Relaxed structures: Pm-3m MgAg(100) on Fm-3m CaO(100)

1 cell of MgAg(100) on 1 of CaO(100), with [001] along [011]; the film is strained by +3.1% and +3.1% in the plane and −3.8% along its normal. The learned potential PET-MAD placed the film on the substrate, for up to three pairs of terminations. DFT then relaxed up to 6 Å on each side of the interface, with the rest of the substrate held and the rest of the film rigid, and the same atoms of each slab alone.

The interface (4 Ag, 8 Ca, 4 Mg and 8 O atoms), relaxed in r2SCAN+rVV10:
24
Lattice="3.3892 0 0 0 3.3892 0 0 0 43.2" pbc="T T F"
Ca 1.695 1.692 6.83
O 3.389 3.386 6.86
O 1.694 1.694 9.205
Ca 0.001 3.388 9.195
O 0 0 11.587
Ca 1.695 1.695 11.587
Ca 0 0 13.984
O 1.695 1.695 13.984
O 0 0 16.38
Ca 1.695 1.695 16.38
Ca 0 0 18.777
O 1.695 1.695 18.777
O 0 0 21.17
Ca 1.694 1.695 21.155
Ca 3.389 0 23.534
O 1.694 1.695 23.544
Mg 1.694 1.695 25.674
Ag 3.388 0.001 27.062
Mg 1.693 1.695 28.737
Ag 3.388 0.001 30.315
Mg 1.693 1.695 31.895
Ag 3.387 0.002 33.447
Mg 1.693 1.694 35.059
Ag 3.387 0 36.487

The strained slab of Pm-3m MgAg(100) alone (4 Ag and 4 Mg atoms), relaxed in r2SCAN+rVV10:
8
Lattice="3.3892 0 0 0 3.3892 0 0 0 24" pbc="T T F"
Mg 1.691 1.698 6.555
Ag 3.386 0.003 8.022
Mg 1.691 1.697 9.637
Ag 3.385 0.002 11.234
Mg 1.69 1.697 12.815
Ag 3.384 0.004 14.367
Mg 1.69 1.695 15.979
Ag 3.384 0.002 17.407

The interface (4 Ag, 8 Ca, 4 Mg and 8 O atoms), relaxed in r2SCAN+rVV10:
24
Lattice="3.3892 0 0 0 3.3892 0 0 0 43.2" pbc="T T F"
Ca 1.695 1.692 6.682
O 3.389 3.386 6.713
Ca 0.001 3.388 9.048
O 1.694 1.694 9.058
O 0 0 11.44
Ca 1.695 1.695 11.44
Ca 0 0 13.836
O 1.695 1.695 13.836
O 0 0 16.233
Ca 1.695 1.695 16.233
Ca 0 0 18.63
O 1.695 1.695 18.63
O 0.001 0.002 21.02
Ca 1.695 1.697 21.007
O 1.695 1.699 23.325
Ca 0.001 0.004 23.41
Ag 1.696 1.703 25.716
Mg 0.002 0.01 27.193
Ag 1.696 1.706 28.785
Mg 0.002 0.011 30.368
Ag 1.696 1.706 31.949
Mg 0.003 0.011 33.48
Ag 1.697 1.706 35.101
Mg 0.002 0.011 36.576

The strained slab of Pm-3m MgAg(100) alone (4 Ag and 4 Mg atoms), relaxed in r2SCAN+rVV10:
8
Lattice="3.3892 0 0 0 3.3892 0 0 0 24" pbc="T T F"
Ag 1.697 1.709 6.597
Mg 0.004 0.013 8.034
Ag 1.695 1.711 9.648
Mg 0.002 0.015 11.195
Ag 1.697 1.709 12.776
Mg 0.004 0.015 14.307
Ag 1.698 1.709 15.928
Mg 0.003 0.014 17.403
